Crystal record: Ti2V3Fe (R-3m)

The starting structure is a guess, made by putting other elements into another crystal's structure, and relaxing or resizing it with learned potentials.

We optimised the atoms and lattice with plane-wave r2SCAN in our DFT code, keeping the symmetry. For comparison we relaxed it with PBEsol (our DFT code), the machine-learned potential MACE-MPA-0 and the hybrid HSE06 (our DFT code).

Computing times, on virtual CPUs of a shared AMD EPYC server
Method | k-points | One run
r2SCAN (our DFT code) | 9×9×9 | 47 s on 1 CPU
r2SCAN (VASP) | 9×9×9 | not given
PBEsol (our DFT code) | 9×9×9 | 35 s on 1 CPU
OFR2 (VASP) | 9×9×9 | not given
r2SCAN+rVV10 (our DFT code) | 9×9×9 | 31 s on 1 CPU
HSE06 (our DFT code) | 9×9×9 | 38 s on 8 CPUs
HSE12 (our DFT code) | 9×9×9 | 40 s on 8 CPUs
MACE-MPA-0 | n/a | under 1 s on 1 CPU
One run is the wall time to compute the 6-atom cell from scratch, at fixed geometry with those k-points, plus any analysis of its bands, orbitals and charges, which differs between methods.

The properties listed below are for a state with no moment on Fe. HSE06 tends to make a metal's bands too wide and its moments too large, so a GGA is often nearer to measurement. The density of states is a broadened average over interpolated bands, and can be 20% or more from the value at the Fermi level itself.

The crystal is trigonal (R-3m). Its primitive cell in extended XYZ format, in Å:
6
Lattice="2.517 1.4532 3.8317 -2.517 1.4532 3.8317 0 -2.9064 3.8317" pbc="T T T"
Ti 0 0 4.31
Ti 0 0 7.185
V 0 -1.453 1.916
V 1.259 0.727 1.916
V -1.259 0.727 1.916
Fe 0 0 0

Property | Method and value
Formation energy (eV/atom) | r2SCAN gives −0.082, PBEsol gives −0.178, MACE-MPA-0 gives −0.111, HSE06 gives 0.034
Bulk modulus (GPa) | PBEsol gives 186, MACE-MPA-0 gives 151, HSE06 gives 196
Density of states within 0.4 eV of E_F (states/eV per atom) | r2SCAN gives 1.01, PBEsol gives 1.06, HSE06 gives 0.57
Shear modulus (GPa) | PBEsol gives 64, MACE-MPA-0 gives 56, HSE06 gives 81

At 0 K, PBEsol finds no imaginary vibration at the zone centre.